Relaxed structures from a DFT study of Sb on Te's site at the perfect screw dislocation in CdTe (F-43m)

They can include metastable forms and reference structures, such as a clean host or a free molecule. Learned potentials proposed many of the starting structures, and made any amorphous part.

The defect in the dipole's cell (Cd288SbTe287, charge -1), relaxed in r2SCAN:
576
Lattice="24.4714 -22.6404 2.3182 23.7863 22.6404 -2.3204 0 0 18.5481" pbc="T T T"
Te 14.28 10.805 -1.08
Cd 33.039 11.849 -0.902
Cd 30.342 8.087 -0.815
Cd 16.952 11.726 -0.772
Te 27.674 7.123 -0.669
Te 30.354 10.923 -0.726
Te 16.956 14.55 -0.682
Cd 22.303 7.987 -0.639
Te 22.313 10.823 -0.625
Cd 24.977 11.798 -0.609
Cd 19.605 15.522 -0.473
Cd 27.636 15.603 -0.511
Te 24.973 14.632 -0.448
Te 19.574 18.347 -0.16
Te 27.585 18.432 -0.223
Cd 22.219 19.331 -0.122
Te 2.285 -0.459 0.24
Cd 45.151 0.43 0.346
Cd 4.94 0.518 0.29
Cd 30.572 -3.266 0.427
Cd 14.455 -3.31 0.486
Te 42.5 -0.555 0.482
Te 10.3 -0.439 0.514
Te 36.293 -4.185 0.641
Te 4.904 3.343 0.556
Cd 39.77 4.203 0.792
Cd 7.569 4.298 0.756
Te 7.573 7.128 0.812
Cd 37.123 0.425 0.882
Te 37.093 3.273 1.029
Te 39.745 7.045 0.982
Cd 36.098 -6.95 1.11
Cd 10.259 8.031 1.094
Cd 34.387 8.039 1.237
Cd 12.936 11.794 1.207
Te 12.948 3.242 1.301
Cd 11.922 -6.963 1.414
Cd 12.922 0.409 1.406
Te 15.62 7.005 1.38
Te 34.376 10.882 1.393
Cd 15.633 4.17 1.549
Cd 31.678 4.331 1.496
Te 31.692 7.163 1.489
Te 9.251 -7.949 1.615
Te 34.431 -0.29 1.621
Cd 18.293 7.951 1.579
Te 18.301 10.783 1.553
Cd 28.999 11.843 1.609
Te 11.932 -4.127 1.731
Te 20.992 3.252 1.739
Te 29.02 3.359 1.72
Te 23.657 7.065 1.682
Cd 26.322 8.041 1.655
Te 26.331 10.877 1.702
Cd 20.963 11.754 1.693
Cd 23.658 4.229 1.787
Te 20.96 14.586 1.838
Te 28.997 14.678 1.789
Te 18.35 -0.568 1.857
Cd 29.048 0.524 1.933
Cd 23.618 15.561 1.882
Cd 6.459 -3.229 1.985
Te 26.389 -0.468 2.041
Cd 21.011 0.419 1.975
Cd 34.266 -3.092 2.121
Cd 26.226 19.369 2.121
Cd 38.539 -3.449 2.175
Te 23.571 18.388 2.175
Te 23.858 -4.265 2.47
Cd 18.519 -3.352 2.518
Cd 26.524 -3.293 2.457
Te 46.528 -0.497 2.636
Te 6.286 -0.44 2.591
Cd 0.927 0.479 2.58
Sb 31.872 -4.195 2.687
Cd 24.006 -18.41 2.843
Cd 23.963 -7.09 2.781
Te 15.866 -4.302 2.811
Cd 41.092 0.362 2.849
Cd 8.931 0.539 2.837
Te 21.34 -19.376 2.913
Te 21.293 -8.057 2.858
Te 29.365 -7.986 2.856
Te 24.001 -15.576 2.97
Cd 26.672 -14.611 2.979
Te 26.674 -11.779 2.953
Cd 21.308 -10.89 2.986
Cd 29.346 -10.805 3.035
Cd 32.055 -6.931 2.974
Cd 18.638 -14.672 3.096
Cd 15.928 -7.122 3.113
Te 38.448 -0.645 3.115
Te 41.096 3.219 3.085
Te 8.923 3.36 3.086
Te 18.633 -11.835 3.155
Te 34.728 -11.777 3.27
Cd 38.404 8.01 3.325
Te 37.409 -8.024 3.448
Cd 35.74 4.229 3.379
Te 11.599 7.052 3.439
Cd 13.263 -10.812 3.512
Te 35.727 7.076 3.533
Cd 11.599 4.216 3.585
Te 14.278 10.808 3.551
Te 13.257 -7.971 3.689
Cd 14.28 7.978 3.675
Cd 33.04 11.849 3.735
Te 33.038 3.42 3.799
Cd 30.343 8.086 3.823
Cd 40.069 -7.124 3.94
Te 14.307 -0.661 3.851
Cd 32.991 0.592 3.934
Te 16.965 3.198 3.892
Te 19.638 7.01 3.909
Te 30.355 10.922 3.912
Cd 16.951 11.726 3.863
Te 16.955 14.552 3.948
Cd 7.888 -7.022 3.961
Cd 19.632 4.173 4.04
Cd 27.673 4.283 4.04
Te 27.675 7.121 3.968
Cd 22.303 7.987 3.996
Te 22.313 10.823 4.01
Cd 24.977 11.798 4.027
Cd 16.954 0.353 4.131
Te 25.01 3.305 4.113
Cd 27.636 15.603 4.126
Cd 10.464 -3.176 4.179
Te 24.973 14.632 4.188
Cd 19.606 15.522 4.161
Te 7.822 -4.184 4.266
Te 22.376 -0.509 4.319
Te 30.358 -0.381 4.292
Cd 25.039 0.472 4.338
Te 40.047 -4.333 4.405
Te 27.584 18.432 4.414
Cd 42.678 -3.354 4.486
Te 19.57 18.347 4.472
Cd 22.216 19.331 4.512
Te 27.827 -4.214 4.828
Cd 22.519 -3.32 4.769
Cd 30.486 -3.215 4.821
Te 19.864 -4.304 4.85
Te 2.285 -0.46 4.878
Cd 4.94 0.518 4.928
Cd 45.149 0.428 4.984
Te 25.318 -8.014 5.111
Cd 27.999 -7.039 5.13
Cd 14.455 -3.309 5.123
Te 42.496 -0.556 5.12
Te 25.363 -19.332 5.151
Cd 28.028 -18.362 5.197
Cd 19.946 -7.126 5.173
Te 10.3 -0.439 5.151
Te 4.904 3.343 5.194
Cd 19.976 -18.458 5.251
Te 28.027 -15.53 5.3
Cd 22.649 -14.654 5.295
Te 22.654 -11.817 5.303
Cd 25.326 -10.846 5.263
Te 33.416 -7.968 5.345
Te 36.267 -4.238 5.319
Te 19.979 -15.616 5.402
Cd 30.7 -14.565 5.437
Te 30.712 -11.735 5.368
Te 17.277 -8.066 5.424
Cd 39.755 4.188 5.428
Cd 7.568 4.297 5.394
Te 7.572 7.127 5.45
Cd 17.286 -10.9 5.485
Cd 37.12 0.389 5.502
Cd 33.401 -10.789 5.567
Te 39.74 7.033 5.619
Te 37.078 3.244 5.663
Cd 10.26 8.024 5.734
Te 14.602 -11.789 5.803
Cd 36.086 -7.016 5.764
Te 12.948 3.242 5.938
Cd 34.387 8.041 5.875
Cd 12.945 11.776 5.851
Cd 12.922 0.409 6.042
Te 15.62 7.006 6.014
Te 34.375 10.883 6.031
Cd 11.923 -6.963 6.051
Cd 31.681 4.328 6.132
Te 31.693 7.162 6.129
Te 34.389 -0.293 6.249
Cd 15.633 4.17 6.184
Cd 18.293 7.952 6.215
Te 18.301 10.784 6.187
Cd 28.999 11.843 6.245
Te 9.252 -7.95 6.252
Te 23.657 7.066 6.318
Cd 26.323 8.04 6.29
Te 26.331 10.877 6.337
Cd 20.963 11.754 6.328
Te 11.933 -4.128 6.368
Te 20.991 3.253 6.375
Te 29.013 3.386 6.374
Cd 23.657 4.23 6.421
Te 28.997 14.678 6.425
Te 18.349 -0.568 6.494
Te 20.96 14.586 6.472
Cd 23.618 15.562 6.518
Cd 6.458 -3.23 6.622
Cd 34.175 -3.068 6.588
Cd 21.009 0.42 6.609
Cd 29.02 0.558 6.587
Te 26.376 -0.454 6.686
Cd 38.513 -3.45 6.838
Te 23.568 18.389 6.811
Cd 26.223 19.369 6.758
Te 23.84 -4.265 7.116
Cd 26.49 -3.272 7.11
Cd 18.518 -3.352 7.153
Te 6.286 -0.44 7.229
Cd 0.926 0.48 7.217
Te 31.77 -4.221 7.259
Te 46.527 -0.498 7.274
Cd 23.962 -7.091 7.413
Te 15.866 -4.303 7.447
Cd 24.006 -18.408 7.48
Te 21.293 -8.059 7.496
Te 29.348 -7.969 7.49
Cd 41.086 0.357 7.484
Cd 8.931 0.539 7.475
Te 21.341 -19.377 7.551
Te 24.005 -15.573 7.608
Cd 26.675 -14.604 7.615
Te 26.68 -11.769 7.589
Cd 21.305 -10.893 7.623
Cd 32.054 -7.06 7.621
Cd 18.632 -14.678 7.734
Cd 29.356 -10.802 7.667
Te 41.09 3.214 7.721
Te 8.923 3.359 7.723
Te 18.631 -11.84 7.793
Cd 15.927 -7.123 7.75
Te 38.435 -0.647 7.755
Te 34.732 -11.783 7.911
Cd 35.742 4.22 8.013
Cd 38.402 8.004 7.961
Cd 13.263 -10.812 8.15
Te 37.421 -8.042 8.098
Te 11.601 7.05 8.079
Cd 11.6 4.213 8.224
Te 35.725 7.067 8.168
Te 14.284 10.8 8.195
Te 13.257 -7.971 8.326
Cd 14.284 7.97 8.314
Te 33.037 3.408 8.438
Cd 33.039 11.849 8.373
Te 14.307 -0.662 8.487
Te 16.965 3.198 8.528
Te 19.638 7.01 8.544
Cd 30.343 8.087 8.46
Te 30.354 10.923 8.55
Cd 16.956 11.723 8.501
Cd 40.082 -7.13 8.577
Cd 7.889 -7.023 8.598
Cd 32.999 0.586 8.601
Te 27.671 7.133 8.612
Cd 22.303 7.987 8.632
Te 22.313 10.823 8.646
Te 16.959 14.548 8.588
Cd 19.632 4.173 8.676
Cd 27.661 4.3 8.692
Cd 24.977 11.798 8.663
Cd 10.465 -3.177 8.815
Cd 16.953 0.353 8.767
Te 25.003 3.313 8.754
Te 24.974 14.632 8.823
Cd 19.609 15.522 8.799
Cd 27.637 15.603 8.762
Te 7.822 -4.184 8.902
Te 30.37 -0.416 8.92
Te 40.056 -4.339 9.042
Te 22.369 -0.507 8.958
Cd 25.026 0.482 8.984
Te 27.586 18.432 9.048
Cd 42.687 -3.352 9.122
Te 19.568 18.346 9.112
Cd 22.215 19.33 9.15
Cd 22.504 -3.317 9.414
Te 19.854 -4.306 9.49
Te 27.837 -4.224 9.455
Cd 30.47 -3.2 9.543
Te 2.284 -0.459 9.514
Cd 45.147 0.429 9.62
Cd 4.939 0.519 9.564
Te 25.312 -8.015 9.749
Te 25.363 -19.331 9.788
Cd 28.028 -18.359 9.833
Cd 19.945 -7.128 9.81
Cd 27.989 -7.053 9.788
Cd 14.455 -3.31 9.759
Te 42.493 -0.556 9.756
Te 10.3 -0.44 9.788
Te 4.904 3.345 9.83
Cd 19.972 -18.461 9.886
Te 28.029 -15.525 9.937
Cd 22.648 -14.656 9.932
Te 22.655 -11.818 9.94
Cd 25.327 -10.85 9.901
Te 19.977 -15.619 10.039
Te 30.712 -11.727 10.005
Te 33.428 -7.95 9.996
Te 36.282 -4.238 9.965
Cd 7.569 4.3 10.03
Cd 30.702 -14.562 10.073
Cd 17.283 -10.903 10.122
Te 17.276 -8.069 10.061
Cd 39.757 4.188 10.067
Te 7.572 7.131 10.086
Cd 33.402 -10.789 10.198
Cd 37.128 0.396 10.15
Te 37.079 3.247 10.303
Te 39.739 7.033 10.256
Te 14.6 -11.794 10.44
Cd 36.12 -7.011 10.41
Cd 10.259 8.03 10.369
Cd 34.386 8.035 10.511
Cd 12.947 11.771 10.49
Te 12.95 3.239 10.575
Cd 11.922 -6.963 10.688
Cd 12.923 0.406 10.68
Te 15.622 7.002 10.654
Te 34.374 10.878 10.667
Cd 15.635 4.167 10.823
Cd 31.679 4.323 10.772
Te 31.691 7.156 10.764
Te 18.304 10.781 10.826
Te 9.251 -7.949 10.89
Te 34.4 -0.291 10.911
Cd 18.295 7.949 10.853
Cd 26.318 8.047 10.935
Cd 28.998 11.844 10.883
Te 11.932 -4.128 11.005
Te 20.987 3.254 11.014
Te 29.016 3.363 11.003
Te 23.653 7.07 10.958
Te 26.329 10.882 10.977
Cd 20.966 11.754 10.966
Te 18.347 -0.568 11.132
Cd 23.651 4.234 11.064
Te 20.964 14.585 11.109
Te 28.996 14.679 11.063
Cd 29.027 0.534 11.227
Cd 23.621 15.561 11.154
Cd 6.46 -3.229 11.258
Cd 34.251 -3.062 11.32
Te 26.377 -0.459 11.319
Cd 21.004 0.423 11.251
Te 23.575 18.389 11.443
Cd 26.228 19.37 11.392
Cd 38.54 -3.456 11.473
Te 23.846 -4.266 11.748
Cd 26.496 -3.275 11.747
Cd 18.514 -3.352 11.794
Te 31.807 -4.214 11.886
Te 46.526 -0.498 11.909
Te 6.286 -0.44 11.865
Cd 0.925 0.48 11.854
Cd 24.005 -18.408 12.117
Te 21.292 -8.06 12.133
Te 29.345 -7.97 12.138
Cd 23.961 -7.091 12.057
Te 15.863 -4.305 12.085
Cd 41.088 0.358 12.124
Cd 8.931 0.539 12.111
Te 21.339 -19.377 12.187
Te 24.004 -15.572 12.245
Te 26.681 -11.768 12.227
Cd 26.675 -14.604 12.253
Cd 21.305 -10.894 12.261
Cd 29.357 -10.808 12.311
Cd 32.045 -7.069 12.275
Cd 18.632 -14.678 12.371
Te 18.631 -11.84 12.43
Cd 15.926 -7.124 12.387
Te 38.44 -0.652 12.396
Te 41.091 3.214 12.359
Te 8.924 3.359 12.359
Te 34.729 -11.775 12.545
Cd 38.401 8.004 12.599
Te 37.427 -8.045 12.743
Cd 35.74 4.221 12.655
Te 11.602 7.049 12.71
Cd 13.261 -10.815 12.786
Te 35.724 7.068 12.806
Te 14.285 10.8 12.834
Cd 11.6 4.212 12.859
Te 13.256 -7.974 12.963
Cd 14.283 7.97 12.952
Cd 33.038 11.848 13.008
Te 14.306 -0.662 13.126
Te 33.035 3.411 13.078
Cd 30.341 8.085 13.096
Cd 16.958 11.721 13.138
Cd 40.089 -7.129 13.217
Cd 7.887 -7.022 13.235
Te 16.964 3.197 13.168
Te 19.637 7.01 13.184
Te 27.673 7.121 13.245
Te 30.354 10.921 13.185
Te 16.966 14.545 13.225
Cd 32.998 0.591 13.262
Cd 19.63 4.174 13.317
Cd 27.667 4.285 13.324
Cd 22.301 7.989 13.273
Te 22.312 10.825 13.286
Cd 24.975 11.801 13.304
Cd 16.952 0.352 13.407
Te 25.004 3.308 13.389
Cd 19.614 15.521 13.436
Cd 27.636 15.604 13.4
Te 7.821 -4.183 13.54
Cd 10.464 -3.176 13.453
Te 24.972 14.635 13.463
Te 22.371 -0.509 13.594
Te 30.371 -0.419 13.559
Cd 25.03 0.477 13.625
Te 40.047 -4.342 13.696
Te 19.584 18.346 13.74
Te 27.585 18.433 13.687
Cd 42.678 -3.358 13.762
Cd 22.227 19.332 13.783
Te 19.859 -4.305 14.126
Te 27.833 -4.228 14.086
Cd 22.511 -3.318 14.052
Cd 30.464 -3.205 14.178
Te 2.285 -0.459 14.15
Cd 4.94 0.519 14.201
Cd 45.148 0.427 14.257
Te 25.363 -19.331 14.424
Te 25.313 -8.016 14.388
Cd 19.944 -7.127 14.448
Cd 27.99 -7.055 14.447
Cd 14.453 -3.311 14.398
Te 42.496 -0.559 14.393
Te 10.3 -0.439 14.425
Cd 19.972 -18.461 14.524
Cd 28.028 -18.359 14.47
Cd 25.327 -10.851 14.542
Te 4.904 3.343 14.466
Te 28.029 -15.525 14.574
Cd 22.648 -14.656 14.569
Te 22.655 -11.818 14.577
Te 30.714 -11.727 14.646
Te 33.426 -7.945 14.636
Te 36.261 -4.221 14.589
Te 19.977 -15.619 14.676
Cd 30.702 -14.562 14.711
Te 17.276 -8.068 14.697
Cd 39.756 4.188 14.705
Cd 7.569 4.297 14.666
Te 7.573 7.127 14.722
Cd 17.283 -10.903 14.759
Cd 33.402 -10.784 14.838
Cd 37.12 0.392 14.791
Te 37.079 3.245 14.941
Te 39.739 7.033 14.893
Cd 36.12 -6.996 15.045
Cd 10.261 8.024 15.002
Te 14.6 -11.794 15.076
Cd 34.385 8.038 15.148
Cd 12.943 11.783 15.124
Te 12.948 3.241 15.213
Cd 11.921 -6.964 15.324
Cd 12.922 0.408 15.317
Te 15.62 7.003 15.293
Te 34.374 10.881 15.303
Cd 31.677 4.326 15.414
Te 31.69 7.159 15.401
Te 9.25 -7.951 15.526
Cd 15.633 4.168 15.461
Cd 18.293 7.951 15.492
Te 18.302 10.782 15.466
Cd 28.999 11.844 15.519
Te 11.931 -4.128 15.642
Te 34.399 -0.294 15.559
Te 29.017 3.356 15.638
Te 23.655 7.066 15.594
Cd 26.321 8.042 15.567
Te 26.33 10.878 15.613
Cd 20.964 11.755 15.605
Te 20.989 3.252 15.65
Cd 23.654 4.23 15.701
Te 28.996 14.679 15.699
Te 18.349 -0.569 15.769
Te 20.961 14.586 15.751
Cd 23.618 15.563 15.795
Cd 6.459 -3.229 15.896
Cd 21.008 0.42 15.888
Cd 29.037 0.527 15.885
Cd 34.221 -3.071 15.965
Te 26.381 -0.465 15.954
Cd 26.225 19.37 16.032
Cd 38.503 -3.443 16.134
Te 23.571 18.39 16.086
Te 23.853 -4.265 16.382
Cd 18.517 -3.352 16.431
Cd 26.511 -3.281 16.4
Te 31.773 -4.2 16.521
Te 46.529 -0.497 16.546
Te 6.286 -0.44 16.502
Cd 0.928 0.48 16.491
Cd 23.96 -7.09 16.697
Te 15.865 -4.303 16.722
Cd 8.931 0.539 16.748
Te 21.34 -19.378 16.823
Cd 24.006 -18.408 16.753
Te 21.291 -8.059 16.769
Te 29.351 -7.967 16.783
Cd 41.091 0.358 16.76
Te 24.005 -15.573 16.881
Cd 26.676 -14.603 16.891
Te 26.683 -11.768 16.865
Cd 21.305 -10.893 16.898
Cd 32.052 -7.044 16.924
Cd 18.631 -14.678 17.008
Cd 29.359 -10.801 16.954
Cd 15.926 -7.123 17.024
Te 38.442 -0.639 17.039
Te 41.095 3.215 16.995
Te 8.923 3.359 16.996
Te 18.631 -11.84 17.066
Te 34.734 -11.783 17.174
Cd 38.401 8.007 17.235
Cd 35.737 4.222 17.292
Te 11.599 7.051 17.35
Cd 13.262 -10.813 17.423
Te 37.427 -8.035 17.375
Te 35.724 7.071 17.442
Cd 11.599 4.215 17.497
Te 13.256 -7.972 17.599
Cd 14.28 7.975 17.588
Te 33.035 3.409 17.713
Cd 40.089 -7.127 17.849
Te 14.307 -0.661 17.762
Te 16.965 3.197 17.804
Te 19.638 7.009 17.821
Cd 7.888 -7.023 17.872
Cd 32.976 0.586 17.913
Cd 16.954 0.352 18.044
Te 25.007 3.304 18.024
Cd 19.632 4.172 17.954
Cd 27.669 4.287 17.956
Cd 10.464 -3.176 18.09
Te 7.822 -4.184 18.177
Te 22.375 -0.511 18.23
Te 30.373 -0.471 18.185
Te 40.082 -4.337 18.308
Cd 25.037 0.47 18.261
Cd 42.706 -3.35 18.391
Te 27.874 -4.216 18.714
Cd 22.516 -3.321 18.686
Te 19.862 -4.304 18.762
Te 25.315 -8.016 19.023
Te 25.363 -19.331 19.061
Cd 28.028 -18.361 19.107
Cd 19.946 -7.127 19.085
Cd 27.99 -7.035 19.093
Cd 19.975 -18.459 19.16
Te 28.029 -15.529 19.211
Cd 22.649 -14.655 19.205
Te 22.655 -11.818 19.213
Cd 25.327 -10.848 19.177
Te 19.978 -15.617 19.312
Cd 30.702 -14.564 19.347
Te 30.715 -11.734 19.283
Te 17.276 -8.067 19.334
Te 33.431 -7.964 19.266
Cd 17.284 -10.901 19.395
Cd 33.405 -10.788 19.466
Te 14.601 -11.791 19.713
